Relaxed point defects in NdB6 (Pm-3m)

Each is one defect in a periodic cell, named by the atoms that it adds and removes. Nearby atoms may have rearranged, and its site needn't be the most stable one. Unless it was free, the lattice is the bulk crystal's, which may come from another functional.

One B vacancy (B71Nd12), relaxed in r2SCAN:
83
Lattice="4.1288 8.2577 4.1288 4.1288 4.1288 -8.2577 -8.2577 4.1288 4.1288" pbc="T T T"
Nd 4.168 4.262 -8.131
B 2.046 4.96 -6.194
B 0.791 6.193 -6.193
B 3.309 6.198 -6.195
B 2.043 6.195 -4.96
Nd 4.179 8.119 -4.266
Nd 0.02 4.152 -4.128
Nd -0.058 8.308 -4.076
B -2.066 6.196 -3.3
B 2.059 6.194 -3.306
B -2.061 10.322 -3.296
B 2.075 10.321 -3.303
B 6.196 10.321 -3.306
B 0.829 2.065 -2.058
B 2.071 3.301 -2.064
B -2.069 4.955 -2.063
B 2.07 4.954 -2.064
B -3.296 6.201 -2.063
B -0.823 6.166 -2.064
B 0.829 6.187 -2.061
B 3.307 6.192 -2.075
B -2.038 7.441 -2.063
B 2.067 7.43 -2.066
B -2.059 9.092 -2.063
B 2.079 9.084 -2.067
B -0.818 10.32 -2.065
B 0.839 10.32 -2.064
B 3.312 10.322 -2.068
B 4.961 10.319 -2.071
B -2.061 11.549 -2.067
B 2.071 11.56 -2.065
B 6.191 11.563 -2.066
B 2.044 13.214 -2.063
B -2.056 6.196 -0.828
B 2.067 6.188 -0.829
B -2.059 10.319 -0.836
B 2.076 10.322 -0.826
B 6.191 10.324 -0.83
B 2.046 14.454 -0.824
Nd -0.069 8.325 -0.067
Nd -4.08 8.393 -0.135
Nd -0.075 12.322 -0.066
Nd -4.119 4.116 0.013
Nd 4.127 8.258 0.007
Nd 0.044 3.989 0.128
B -2.085 2.065 0.831
B -6.196 6.195 0.822
B -2.06 6.195 0.825
B 2.063 6.188 0.825
B -2.037 10.321 0.815
B 2.064 10.323 0.829
B -4.952 6.193 2.033
B -2.09 3.299 2.065
B 2.083 4.943 2.063
B -6.194 4.955 2.067
B -2.074 4.953 2.064
B -3.301 6.198 2.054
B -0.827 6.182 2.063
B 0.826 6.183 2.061
B 3.294 6.219 2.066
B -2.062 7.429 2.062
B 2.051 7.43 2.063
B -2.06 9.083 2.061
B 2.056 9.082 2.064
B -3.296 10.322 2.054
B -0.823 10.322 2.093
B 0.825 10.323 2.067
B 3.303 10.321 2.075
B -2.058 11.561 2.058
B 2.058 11.561 2.064
B -2.059 13.216 2.059
B -0.821 14.461 2.065
B -6.167 6.193 3.311
B -2.065 6.192 3.3
B 2.065 6.188 3.299
B -2.073 10.321 3.304
B 2.062 10.322 3.306
Nd 0.019 8.274 4.142
Nd -4.207 8.183 4.188
B -2.088 10.322 4.957
B -3.32 10.328 6.198
B -0.852 10.322 6.192
B -2.08 11.56 6.198
